Relaxed point defects in Ba4Hf3O10 (I4/mmm)

Each is one defect in a periodic cell, named by the atoms that it adds and removes. Nearby atoms may have rearranged, and its site needn't be the most stable one. Unless it was free, the lattice is the bulk crystal's, which may come from another functional.

One O vacancy (Ba20Hf15O49, charge +2), loosely relaxed in r2SCAN:
84
Lattice="8.3505 4.1752 0 4.1752 -8.3505 0 2.0876 2.0876 -15.0816" pbc="T T T"
O 6.269 -4.236 -14.934
O 12.586 -2.085 -14.934
O 4.118 2.082 -14.935
O 10.436 4.233 -14.933
Ba 8.414 -4.112 -13.017
O 6.271 -2.056 -13.001
O 10.407 -2.084 -13.001
Ba 4.241 -0.068 -13.018
Ba 8.35 -0.002 -13.024
Ba 12.465 0.061 -13.018
O 6.296 2.078 -13.003
O 10.434 2.053 -13.001
Ba 8.287 4.111 -13.02
O 6.274 -4.234 -11.029
O 12.586 -2.083 -11.029
O 4.119 2.077 -11.036
O 10.433 4.229 -11.025
O 10.439 -4.178 -10.925
O 4.178 -2.091 -10.924
Hf 6.277 -2.111 -10.907
O 8.368 -2.091 -10.896
Hf 10.461 -2.077 -10.909
O 6.261 -0.019 -10.896
O 10.443 0.013 -10.899
Hf 6.241 2.073 -10.909
O 8.336 2.087 -10.899
Hf 10.429 2.105 -10.908
Hf 6.267 -6.264 -10.678
Ba 8.35 0.001 -8.962
Ba 4.13 -4.121 -8.927
Ba 8.408 -4.123 -8.926
Ba 4.225 -0.062 -8.927
O 6.196 2.095 -8.85
Ba 8.298 4.123 -8.945
O 6.271 -6.259 -8.764
O 6.251 -2.151 -8.846
O 10.501 -2.1 -8.849
O 10.457 2.139 -8.848
O 4.173 -4.157 -6.25
O 8.343 -0.012 -6.257
O 8.341 4.161 -6.297
O 8.352 -4.157 -6.25
O 4.195 -0.022 -6.25
Ba 6.282 -6.25 -6.1
Ba 6.27 -2.102 -6.126
Ba 10.438 -2.067 -6.142
Ba 6.235 2.067 -6.145
Ba 10.446 2.081 -6.145
Hf 8.347 4.17 -4.279
O 4.181 -6.272 -4.197
Hf 4.182 -4.187 -4.194
Hf 8.371 -4.163 -4.194
O 10.447 -4.173 -4.186
O 2.08 -0.005 -4.196
Hf 4.165 -0.016 -4.194
Hf 8.342 0.013 -4.2
O 10.438 -0.001 -4.153
O 4.176 2.086 -4.16
O 8.347 2.093 -4.192
O 6.274 -4.181 -4.141
O 4.173 -2.099 -4.13
O 8.355 -2.079 -4.136
O 6.255 0 -4.137
Ba 6.307 -6.226 -2.107
O 4.169 -4.244 -2.068
O 8.415 -4.184 -2.068
Ba 2.125 -2.13 -2.111
Ba 6.267 -2.088 -2.065
Ba 10.401 -2.045 -2.112
O 4.113 0.007 -2.069
O 8.359 0.064 -2.068
Ba 6.223 2.046 -2.111
O 8.352 4.173 -2.122
Hf 8.352 4.174 -0.216
O 2.089 -4.177 0
Hf 4.188 -4.194 0
O 6.28 -4.187 -0.018
Hf 8.37 -4.166 0
O 4.169 -2.105 -0.019
O 8.36 -2.074 -0.016
Hf 4.158 -0.013 -0.002
O 6.249 0.008 -0.016
Hf 8.34 0.016 -0.002
O 4.176 2.086 0

One O vacancy (Ba20Hf15O49, charge +1, atomic moments summing to 0.4 μB), relaxed in r2SCAN:
84
Lattice="8.3505 4.1752 0 4.1752 -8.3505 0 2.0876 2.0876 -15.0816" pbc="T T T"
O 6.264 4.173 -15.079
O 6.266 -4.204 -15.016
O 12.553 -2.088 -15.02
O 4.15 2.084 -15.018
O 10.437 4.199 -15.018
Ba 8.38 -4.151 -13.018
O 6.274 -2.075 -13.002
O 10.43 -2.078 -13.002
Ba 4.203 -0.031 -13.019
Ba 8.351 -0.001 -13.02
Ba 12.501 0.027 -13.019
O 6.274 2.073 -13.002
O 10.43 2.073 -13.002
Ba 8.323 4.147 -13.02
O 6.269 -4.203 -10.964
O 12.554 -2.086 -10.962
O 4.15 2.082 -10.964
O 10.437 4.199 -10.962
O 10.439 -4.177 -10.926
O 4.177 -2.09 -10.924
Hf 6.27 -2.097 -10.901
O 8.359 -2.089 -10.904
Hf 10.448 -2.084 -10.902
O 6.263 -0.008 -10.902
O 10.441 0.004 -10.904
Hf 6.255 2.081 -10.902
O 8.345 2.086 -10.904
Hf 10.435 2.093 -10.902
Hf 6.265 -6.264 -10.767
Ba 8.35 -0.001 -8.955
Ba 4.15 -4.143 -8.938
Ba 8.387 -4.145 -8.938
Ba 4.206 -0.039 -8.938
Ba 8.317 4.145 -8.945
O 6.267 -6.262 -8.801
O 6.254 -2.119 -8.836
O 10.466 -2.098 -8.837
O 6.233 2.096 -8.837
O 10.451 2.112 -8.837
O 4.176 -4.168 -6.255
O 8.351 -4.167 -6.255
O 4.187 -0.011 -6.255
O 8.347 -0.007 -6.257
O 8.348 4.167 -6.274
Ba 6.275 -6.257 -6.117
Ba 6.268 -2.095 -6.133
Ba 10.437 -2.077 -6.142
Ba 6.25 2.074 -6.142
Ba 10.445 2.082 -6.142
O 4.179 -6.27 -4.183
Hf 4.179 -4.182 -4.194
O 6.268 -4.181 -4.156
Hf 8.361 -4.17 -4.194
O 10.445 -4.175 -4.175
O 8.355 -2.085 -4.152
O 2.084 -0.003 -4.182
Hf 4.172 -0.009 -4.194
O 6.26 0 -4.152
Hf 8.347 0.005 -4.196
O 10.439 -0.002 -4.164
O 4.176 2.086 -4.169
O 8.349 2.09 -4.178
Hf 8.35 4.171 -4.24
O 4.174 -2.094 -4.15
Ba 6.29 -6.242 -2.088
O 4.171 -4.212 -2.078
O 8.381 -4.184 -2.078
Ba 2.11 -2.116 -2.089
Ba 6.266 -2.09 -2.07
Ba 10.417 -2.063 -2.089
O 4.143 0.007 -2.078
O 8.358 0.03 -2.078
Ba 6.239 2.062 -2.09
O 8.354 4.174 -2.093
Hf 8.352 4.173 -0.127
O 2.089 -4.177 0.001
Hf 4.181 -4.183 -0.002
O 6.271 -4.181 -0.013
Hf 8.358 -4.173 -0.002
O 4.174 -2.096 -0.016
O 8.354 -2.083 -0.014
Hf 4.17 -0.007 -0.002
O 6.257 0.001 -0.013
Hf 8.347 0.004 -0.003

One Ba vacancy (Ba19Hf15O50, charge -2), loosely relaxed in r2SCAN:
84
Lattice="8.3505 4.1752 0 4.1752 -8.3505 0 2.0876 2.0876 -15.0816" pbc="T T T"
O 6.264 -4.174 -15.076
O 10.435 -4.172 -15.065
O 4.174 -2.088 -15.06
O 8.345 -2.087 -15.07
O 6.263 0.003 -15.079
O 10.433 -0.001 -15.063
O 4.179 2.09 -15.075
O 8.351 2.09 -15.063
O 10.44 4.173 -15.071
O 6.261 -6.261 -13.039
Ba 8.347 -4.172 -13.027
O 6.263 -2.071 -12.997
O 10.424 -2.09 -12.996
Ba 4.179 0.004 -13.021
Ba 8.347 -0.001 -13.017
Ba 12.522 -0.003 -13.022
O 6.276 2.089 -12.997
O 10.438 2.074 -12.993
Ba 8.349 4.176 -13.022
O 6.259 -4.168 -10.963
O 12.518 -2.09 -10.963
O 4.18 2.092 -10.963
O 10.44 4.17 -10.962
Hf 6.262 -6.262 -10.93
O 10.437 -4.174 -10.885
O 4.175 -2.087 -10.887
Hf 6.256 -2.087 -10.883
O 8.351 -2.086 -10.897
Hf 10.435 -2.091 -10.883
O 6.261 0 -10.899
O 10.438 0.002 -10.897
Hf 6.261 2.094 -10.884
O 8.348 2.088 -10.896
Hf 10.442 2.088 -10.881
O 6.262 -6.261 -8.928
Ba 4.24 -4.234 -8.883
Ba 8.286 -4.238 -8.883
Ba 8.349 -0.001 -8.941
Ba 4.108 0.062 -8.883
Ba 8.408 4.24 -8.883
O 6.288 -2.127 -8.822
O 10.484 -2.06 -8.821
O 6.217 2.06 -8.822
O 10.413 2.131 -8.82
O 4.034 -3.997 -6.251
O 8.531 -4.03 -6.252
O 4.32 -0.18 -6.251
O 8.35 -0.001 -6.257
O 8.167 4.03 -6.253
Ba 6.26 -2.112 -6.123
Ba 10.457 -2.091 -6.122
Ba 6.239 2.093 -6.123
Ba 10.442 2.11 -6.122
Hf 4.204 -4.19 -4.245
Hf 8.334 -4.205 -4.246
Hf 4.144 0.016 -4.246
Hf 8.349 0 -4.189
Hf 8.366 4.207 -4.247
O 4.107 -6.257 -4.138
O 10.437 -4.175 -4.084
O 6.266 -4.106 -4.136
O 4.175 -2.086 -4.085
O 8.365 -2.083 -4.133
O 2.083 -0.069 -4.14
O 6.267 -0.016 -4.135
O 10.432 0.017 -4.134
O 4.241 2.084 -4.14
O 8.333 2.082 -4.134
Ba 6.264 -6.262 -2.163
O 4.176 -4.188 -2.077
O 8.328 -4.18 -2.078
Ba 2.101 -2.09 -2.12
Ba 6.25 -2.081 -2.118
Ba 10.431 -2.097 -2.118
O 4.174 0.022 -2.079
O 8.351 -0.003 -2.066
Ba 6.263 2.099 -2.118
O 8.366 4.18 -2.088
Hf 4.174 -4.178 -0.024
Hf 8.344 -4.175 -0.024
O 10.434 -4.174 -0.005
Hf 4.175 0.007 -0.026
Hf 8.349 0 -0.009
Hf 8.354 4.176 -0.035

One Hf vacancy (Ba20Hf14O50, charge -4), loosely relaxed in r2SCAN:
84
Lattice="8.3505 4.1752 0 4.1752 -8.3505 0 2.0876 2.0876 -15.0816" pbc="T T T"
Hf 6.241 -2.071 -15.041
Hf 10.422 -2.106 -15.042
Hf 6.281 2.106 -15.043
Hf 10.456 2.071 -15.041
O 6.266 -6.264 -13.188
O 6.252 -2.054 -13.023
O 10.396 -2.105 -13.024
Ba 8.35 -0.001 -12.966
O 10.449 2.05 -13.024
O 6.303 2.104 -13.024
Ba 8.186 -4.324 -12.815
Ba 12.675 -0.166 -12.814
Ba 4.029 0.163 -12.817
Ba 8.517 4.323 -12.819
O 10.44 -4.175 -10.895
O 6.261 -4.009 -10.923
O 4.175 -2.089 -10.9
Hf 10.387 -2.114 -10.854
O 12.356 -2.091 -10.924
Hf 6.236 -2.04 -10.852
O 8.307 -2.046 -10.941
O 6.299 0.043 -10.945
O 10.4 -0.043 -10.946
O 8.393 2.049 -10.942
Hf 10.464 2.037 -10.853
O 4.343 2.09 -10.924
Hf 6.311 2.115 -10.853
O 10.442 4.005 -10.924
Ba 4.368 -4.384 -9.068
Ba 8.136 -4.368 -9.069
Ba 3.982 0.212 -9.069
Ba 8.563 4.365 -9.061
Ba 8.352 0.001 -8.963
O 10.386 -2.05 -8.788
O 6.298 -2.032 -8.786
O 6.312 2.049 -8.788
O 10.408 2.03 -8.789
O 6.264 -6.261 -8.417
O 8.354 -0.015 -6.262
O 8.336 4.176 -6.266
O 4.171 -4.153 -6.246
O 8.352 -4.18 -6.246
Ba 6.238 -2.089 -6.178
Ba 10.43 -2.108 -6.182
O 4.185 -0.008 -6.247
Ba 6.262 2.105 -6.183
Ba 10.466 2.08 -6.185
Ba 6.268 -6.257 -5.994
O 4.148 -6.26 -4.159
Hf 4.165 -4.169 -4.182
Hf 8.354 -4.166 -4.182
O 10.435 -4.177 -4.185
O 4.172 -2.085 -4.173
O 8.364 -2.087 -4.189
O 2.09 -0.025 -4.16
Hf 4.185 -0.005 -4.182
O 6.269 -0.011 -4.19
Hf 8.35 -0.001 -4.189
O 10.434 0.014 -4.186
O 8.339 2.08 -4.203
Hf 8.345 4.165 -4.207
O 6.26 -4.153 -4.145
O 4.2 2.087 -4.144
O 8.339 4.159 -2.153
O 4.161 -4.152 -2.101
O 8.345 -4.164 -2.101
O 4.202 -0.008 -2.102
O 8.352 -0.015 -2.11
Ba 6.268 -6.249 -2.021
Ba 2.1 -2.089 -2.035
Ba 6.264 -2.09 -2.035
Ba 10.428 -2.082 -2.036
Ba 6.257 2.073 -2.035
O 4.174 -6.248 -0.087
O 6.249 -4.163 -0.06
O 10.421 -4.176 -0.075
O 8.335 -2.1 -0.051
O 2.105 0.003 -0.085
O 6.276 -0.012 -0.053
O 10.436 -0.004 -0.075
O 4.173 2.088 -0.086
O 8.355 2.069 -0.079
O 4.188 -2.075 -0.049
Hf 8.35 4.173 -0.038

One Hf vacancy (Ba20Hf14O50, charge -3, atomic moments summing to 0.8 μB), loosely relaxed in r2SCAN:
84
Lattice="8.3505 4.1752 0 4.1752 -8.3505 0 2.0876 2.0876 -15.0816" pbc="T T T"
Hf 6.242 -2.075 -15.043
Hf 10.427 -2.105 -15.042
Hf 6.276 2.106 -15.042
Hf 10.457 2.075 -15.043
O 6.263 -6.263 -13.191
O 6.252 -2.085 -13.015
O 10.425 -2.106 -13.014
Ba 8.351 0 -12.978
O 6.271 2.105 -13.014
O 10.45 2.08 -13.015
Ba 8.178 -4.338 -12.827
Ba 12.686 -0.17 -12.824
Ba 4.016 0.169 -12.826
Ba 8.523 4.334 -12.826
O 10.437 -4.176 -10.887
O 4.176 -2.09 -10.894
Hf 6.248 -2.059 -10.868
O 8.319 -2.058 -10.935
Hf 10.409 -2.104 -10.869
O 12.379 -2.088 -10.853
O 6.285 0.03 -10.94
O 10.415 -0.032 -10.939
O 4.321 2.089 -10.853
Hf 6.291 2.103 -10.868
O 8.38 2.056 -10.937
Hf 10.452 2.057 -10.87
O 10.444 4.026 -10.853
O 6.262 -4.029 -10.849
Ba 4.265 -4.286 -9.067
Ba 8.237 -4.264 -9.059
Ba 4.087 0.112 -9.065
Ba 8.464 4.261 -9.068
Ba 8.35 -0.001 -8.96
O 10.343 -2.081 -8.793
O 6.269 -1.99 -8.793
O 10.434 1.99 -8.794
O 6.355 2.079 -8.793
O 6.263 -6.265 -8.496
O 4.194 -4.185 -6.259
O 8.319 -4.204 -6.258
O 4.162 0.024 -6.259
O 8.355 -0.012 -6.263
O 8.371 4.203 -6.285
Ba 6.251 -2.089 -6.182
Ba 10.433 -2.096 -6.184
Ba 6.256 2.095 -6.184
Ba 10.456 2.083 -6.185
Ba 6.27 -6.258 -6.017
O 4.175 -6.26 -4.177
Hf 4.167 -4.171 -4.184
O 6.26 -4.18 -4.162
Hf 8.353 -4.168 -4.183
O 10.434 -4.177 -4.212
O 4.175 -2.085 -4.198
O 8.355 -2.09 -4.197
O 2.091 0.004 -4.176
Hf 4.183 -0.003 -4.184
O 6.265 -0.003 -4.199
Hf 8.351 -0.001 -4.192
O 10.438 0.005 -4.191
O 4.173 2.088 -4.157
O 8.347 2.084 -4.214
Hf 8.347 4.167 -4.213
O 8.337 4.164 -2.164
O 8.344 -4.164 -2.104
O 4.167 -4.146 -2.104
O 4.202 -0.012 -2.103
O 8.348 -0.018 -2.11
Ba 6.264 -6.249 -2.017
Ba 2.098 -2.085 -2.033
Ba 6.265 -2.093 -2.027
Ba 10.43 -2.086 -2.032
Ba 6.259 2.075 -2.033
O 4.173 -6.247 -0.087
O 10.421 -4.178 -0.075
O 2.104 0.003 -0.086
O 10.437 -0.001 -0.067
O 4.174 2.088 -0.073
O 8.352 2.07 -0.081
O 6.253 -4.163 -0.04
O 4.187 -2.078 -0.028
O 8.338 -2.097 -0.032
O 6.273 -0.012 -0.034
Hf 8.349 4.173 -0.043

One interstitial O atom (Ba20Hf15O51, charge -2), loosely relaxed in r2SCAN:
86
Lattice="8.3505 4.1752 0 4.1752 -8.3505 0 2.0876 2.0876 -15.0816" pbc="T T T"
O 6.253 0.003 -15.079
O 4.173 2.09 -15.079
O 12.526 2.079 -15.072
O 6.267 4.169 -15.07
O 10.441 4.171 -15.079
O 6.206 -6.26 -13.039
Ba 8.351 -4.175 -13.021
O 6.323 -2.088 -13.037
O 10.438 -2.085 -13.022
Ba 4.173 -0.002 -13.031
Ba 8.356 -0.002 -13.004
Ba 12.525 -0.005 -13.021
O 6.31 2.078 -13.027
O 10.388 2.079 -13.029
Ba 8.345 4.172 -13.004
O 4.205 -2.092 -11.115
O 4.146 2.087 -11.112
O 6.263 -4.178 -10.954
O 10.446 -4.173 -10.96
O 8.353 -2.129 -10.969
O 12.523 -2.051 -10.97
O 10.431 -0.007 -10.957
O 10.431 4.171 -10.951
Hf 6.257 -6.271 -10.927
Hf 6.267 -2.086 -10.924
Hf 10.438 -2.09 -10.893
O 6.271 -0.001 -10.944
Hf 6.241 2.092 -10.908
Hf 10.461 2.079 -10.907
O 8.351 2.085 -10.85
Ba 4.202 -4.184 -8.967
Ba 8.323 -4.167 -8.969
Ba 4.173 -0.006 -8.977
O 6.339 -6.25 -8.869
O 6.19 -2.104 -8.867
Ba 8.352 0.035 -8.874
O 10.827 2.046 -8.936
O 5.873 2.125 -8.935
Ba 8.351 4.135 -8.876
O 10.438 -2.091 -8.844
O 8.351 2.085 -7.551
O 4.18 0.001 -6.262
Ba 6.269 -6.242 -6.15
O 4.191 -4.251 -6.246
O 8.336 -4.109 -6.245
O 8.302 -0.391 -6.17
Ba 6.302 2.078 -6.232
Ba 10.405 2.093 -6.236
O 8.392 4.563 -6.173
Ba 6.253 -2.116 -6.149
Ba 10.436 -2.091 -6.139
O 8.35 2.084 -4.252
Hf 4.169 -4.172 -4.189
O 6.262 -4.181 -4.157
Hf 8.356 -4.184 -4.186
O 10.44 -4.185 -4.167
O 2.091 -0.01 -4.152
Hf 4.174 -0.003 -4.21
Hf 8.343 -0.027 -4.199
O 10.435 0.007 -4.174
Hf 8.357 4.196 -4.202
O 4.215 -2.087 -4.141
O 6.258 0.003 -4.136
O 4.135 2.081 -4.146
O 4.173 -6.234 -4
O 8.351 -2.123 -3.998
Ba 6.268 -6.265 -2.087
O 8.357 -4.238 -2.076
O 4.159 -4.119 -2.077
Ba 2.086 -2.084 -2.107
Ba 6.259 -2.093 -2.085
Ba 10.437 -2.089 -2.08
O 4.161 0.001 -2.085
O 8.371 0.034 -2.08
Ba 6.263 2.081 -2.107
O 8.352 4.134 -2.084
O 4.177 -6.264 -0.032
Hf 4.177 -4.171 -0.016
O 6.266 -4.172 -0.035
Hf 8.351 -4.183 -0.012
O 10.435 -4.179 -0.033
O 8.35 -2.092 -0.027
Hf 4.177 -0.001 -0.015
O 6.262 -0.005 -0.045
Hf 8.347 -0.001 -0.014
Hf 8.346 4.168 -0.018

One interstitial O atom (Ba20Hf15O51, charge -1, atomic moments summing to 0.8 μB), relaxed in r2SCAN:
86
Lattice="8.3505 4.1752 0 4.1752 -8.3505 0 2.0876 2.0876 -15.0816" pbc="T T T"
O 6.262 4.171 -15.072
O 10.434 4.171 -15.074
O 6.22 -6.26 -13.034
Ba 8.342 -4.18 -13.03
O 6.258 -2.09 -13.023
O 10.431 -2.089 -13.025
Ba 4.17 0.003 -13.03
Ba 8.333 -0.003 -13.025
Ba 12.516 -0.005 -13.033
O 6.274 2.08 -13.014
O 10.408 2.08 -13.012
Ba 8.332 4.175 -13.025
O 4.16 -2.095 -10.991
O 8.333 -2.125 -10.97
O 12.509 -2.052 -10.969
O 10.404 -0.004 -10.955
O 4.142 2.088 -11.05
Hf 6.253 -6.262 -10.934
O 6.243 -4.177 -10.947
O 10.433 -4.174 -10.943
Hf 6.245 -2.093 -10.918
Hf 10.423 -2.089 -10.921
O 6.252 -0.008 -10.938
Hf 6.242 2.086 -10.893
O 8.331 2.085 -10.883
Hf 10.414 2.083 -10.925
O 10.408 4.174 -10.943
Ba 4.167 -4.172 -8.97
Ba 8.332 -4.194 -8.966
Ba 4.162 0.001 -8.97
O 6.279 -6.253 -8.865
O 6.218 -2.111 -8.856
O 10.422 -2.077 -8.859
Ba 8.34 -0.069 -8.928
O 5.951 2.093 -8.887
O 10.644 2.06 -8.866
Ba 8.34 4.249 -8.932
O 8.591 2.092 -7.709
O 8.359 -4.135 -6.255
O 4.207 -0.014 -6.257
O 4.191 -4.216 -6.245
O 8.27 -0.298 -6.195
Ba 6.368 2.074 -6.233
O 8.326 4.487 -6.2
Ba 6.266 -6.258 -6.145
Ba 6.277 -2.108 -6.14
Ba 10.438 -2.083 -6.138
Ba 10.522 2.088 -6.141
O 8.374 2.086 -4.269
Hf 4.191 -4.183 -4.179
O 6.277 -4.191 -4.166
Hf 8.371 -4.186 -4.196
O 10.45 -4.194 -4.157
O 2.106 -0.001 -4.171
Hf 4.202 0.009 -4.199
Hf 8.357 -0.022 -4.202
O 10.449 0.004 -4.172
O 4.184 2.083 -4.179
Hf 8.365 4.193 -4.207
O 4.23 -2.088 -4.133
O 6.274 0.017 -4.128
O 4.19 -6.244 -4.037
O 8.368 -2.115 -4.045
Ba 6.271 -6.267 -2.08
O 8.347 -4.228 -2.082
O 4.169 -4.139 -2.076
Ba 2.093 -2.083 -2.09
Ba 6.266 -2.093 -2.081
Ba 10.441 -2.093 -2.078
O 4.165 0.013 -2.083
O 8.362 0.032 -2.082
Ba 6.269 2.087 -2.093
O 8.357 4.135 -2.088
O 4.174 -6.265 -0.027
Hf 4.17 -4.176 -0.014
O 6.257 -4.172 -0.013
Hf 8.346 -4.18 -0.019
O 10.432 -4.176 -0.025
O 4.164 -2.087 -0.002
O 8.346 -2.09 -0.023
O 2.083 -0.004 -0.002
Hf 4.173 -0.001 -0.008
O 6.259 -0.006 -0.021
Hf 8.344 0.001 -0.019
O 10.431 -0.005 -0.003
Hf 8.345 4.169 -0.021

One interstitial Ba atom (Ba21Hf15O50, charge +2), loosely relaxed in r2SCAN:
86
Lattice="8.3505 4.1752 0 4.1752 -8.3505 0 2.0876 2.0876 -15.0816" pbc="T T T"
Hf 10.431 -2.132 -15.057
O 6.272 -2.137 -13.063
Ba 8.35 -0.051 -13.076
Ba 4.144 -0.035 -13.084
Ba 12.536 -0.028 -13.084
O 6.225 2.035 -13.054
O 10.425 2.058 -13.071
Ba 8.327 4.125 -13.083
O 6.152 -6.295 -12.996
Ba 8.328 -4.224 -13.046
O 10.528 -2.139 -12.973
O 4.169 -2.037 -11.055
O 8.333 1.949 -11.054
Hf 6.309 -2.09 -11.009
O 8.365 -2.119 -10.979
O 6.248 -0.042 -11.013
O 10.491 -0.042 -10.958
O 4.135 2.037 -10.973
Hf 6.193 2.009 -10.999
Hf 10.427 2.043 -11.049
O 10.359 4.132 -10.966
Hf 6.213 -6.302 -10.893
O 6.225 -4.201 -10.94
O 10.448 -4.236 -10.936
Hf 10.464 -2.137 -10.879
O 12.514 -2.131 -10.568
Ba 4.188 -3.699 -9.14
Ba 8.32 3.612 -9.145
Ba 8.336 -4.216 -8.99
Ba 8.318 -0.092 -9.003
Ba 4.172 0.004 -9.002
O 6.261 -2.064 -8.908
O 6.244 1.972 -8.904
O 10.431 2.052 -8.93
O 6.424 -6.307 -8.79
O 10.245 -2.13 -8.778
Ba 12.517 -2.123 -7.577
O 4.172 -4.049 -6.354
O 8.323 3.969 -6.355
O 8.335 -4.222 -6.196
O 4.224 -0.042 -6.235
O 8.265 -0.048 -6.24
Ba 6.203 -2.12 -6.137
Ba 6.287 2.038 -6.139
Ba 10.427 2.047 -6.149
Ba 6.736 -6.316 -5.997
Ba 9.924 -2.129 -5.984
O 4.156 -6.305 -4.533
Hf 4.155 -4.254 -4.25
O 6.248 -4.28 -4.168
O 10.42 -4.159 -4.16
O 4.169 -2.156 -4.169
O 10.407 -0.061 -4.211
O 2.085 -0.022 -4.211
O 8.322 2.07 -4.175
Hf 8.339 4.168 -4.246
Hf 8.332 -4.22 -4.077
O 8.241 -2.126 -4.084
Hf 4.196 -0.099 -4.142
O 6.246 -0.045 -4.126
Hf 8.298 0.015 -4.15
O 4.246 2.039 -4.087
O 4.159 -4.31 -2.152
Ba 6.243 -2.151 -2.062
Ba 2.069 -2.124 -2.091
Ba 10.419 -2.123 -2.054
O 4.129 -0.063 -2.091
O 8.349 -0.016 -2.098
Ba 6.252 2.069 -2.064
O 8.352 4.218 -2.143
Ba 6.256 -6.324 -2.041
O 8.331 -4.221 -2.048
Hf 4.165 -4.222 -0.052
O 10.426 -4.216 -0.054
O 4.159 -2.142 -0.06
O 4.162 -6.307 -0.012
O 6.259 -4.222 -0.008
O 8.342 -2.128 -0.02
O 2.059 -0.041 -0.007
Hf 4.157 -0.05 -0.032
O 6.245 -0.037 -0.031
Hf 8.335 -0.038 -0.05
O 10.429 -0.046 -0.036
O 4.155 2.043 -0.014
O 8.337 2.058 -0.046
Hf 8.33 4.141 -0.029

One interstitial Ba atom (Ba21Hf15O50, charge +1, atomic moments summing to 0.6 μB), loosely relaxed in r2SCAN:
86
Lattice="8.3505 4.1752 0 4.1752 -8.3505 0 2.0876 2.0876 -15.0816" pbc="T T T"
Hf 10.431 -2.133 -15.061
O 6.256 -2.137 -13.064
Ba 8.347 -0.052 -13.067
Ba 4.143 -0.035 -13.076
Ba 12.533 -0.031 -13.079
O 6.242 2.041 -13.057
O 10.425 2.061 -13.068
Ba 8.327 4.125 -13.078
O 6.145 -6.298 -13.007
Ba 8.328 -4.223 -13.04
O 10.533 -2.142 -12.986
O 6.226 -4.203 -10.951
Hf 6.302 -2.094 -11.001
O 8.352 -2.118 -11.022
O 4.167 -2.043 -11.046
O 6.247 -0.043 -11.024
O 10.482 -0.038 -10.981
O 4.145 2.036 -11.024
Hf 6.194 2.01 -10.996
O 8.331 1.953 -11.048
Hf 10.424 2.045 -11.033
O 10.365 4.13 -10.98
Hf 6.219 -6.305 -10.884
O 10.445 -4.233 -10.94
Hf 10.454 -2.133 -10.873
O 12.512 -2.131 -10.567
Ba 4.18 -3.729 -9.108
Ba 8.322 3.63 -9.113
Ba 8.33 -4.218 -8.98
Ba 8.326 -0.088 -8.998
Ba 4.162 0.006 -8.997
O 6.275 -2.061 -8.911
O 6.223 1.968 -8.909
O 10.431 2.047 -8.924
O 6.505 -6.334 -8.844
O 10.165 -2.094 -8.836
Ba 12.511 -2.127 -7.564
O 4.143 -3.961 -6.296
O 8.349 3.878 -6.294
O 8.34 -4.218 -6.202
O 4.227 -0.074 -6.236
O 8.266 -0.018 -6.239
Ba 10.424 2.048 -6.152
Ba 6.194 -2.138 -6.146
Ba 6.299 2.053 -6.147
Ba 6.746 -6.328 -6.028
Ba 9.937 -2.11 -6.03
O 4.159 -6.306 -4.555
Hf 4.152 -4.25 -4.256
Hf 8.345 4.164 -4.252
O 6.249 -4.28 -4.167
O 10.423 -4.156 -4.158
O 10.403 -0.065 -4.185
O 2.092 -0.02 -4.188
Hf 8.298 0.011 -4.153
Hf 8.334 -4.219 -4.091
O 4.174 -2.147 -4.116
O 8.242 -2.127 -4.096
Hf 4.198 -0.097 -4.146
O 6.247 -0.046 -4.12
O 4.256 2.042 -4.094
O 8.319 2.061 -4.117
O 4.16 -4.322 -2.14
O 8.33 -4.216 -2.054
Ba 6.242 -2.153 -2.07
Ba 2.069 -2.124 -2.096
Ba 10.418 -2.124 -2.059
O 4.136 -0.046 -2.087
O 8.343 -0.038 -2.093
Ba 6.253 2.07 -2.071
O 8.355 4.231 -2.132
Ba 6.259 -6.321 -2.049
O 10.425 -4.217 -0.059
O 4.16 -2.141 -0.062
O 8.337 2.057 -0.051
O 4.163 -6.306 -0.004
Hf 4.163 -4.223 -0.05
O 6.258 -4.219 -0.006
O 8.342 -2.13 -0.013
O 2.062 -0.042 -0.003
Hf 4.158 -0.048 -0.032
O 6.246 -0.036 -0.032
Hf 8.334 -0.04 -0.047
O 10.427 -0.047 -0.038
O 4.153 2.044 -0.017
Hf 8.33 4.142 -0.029
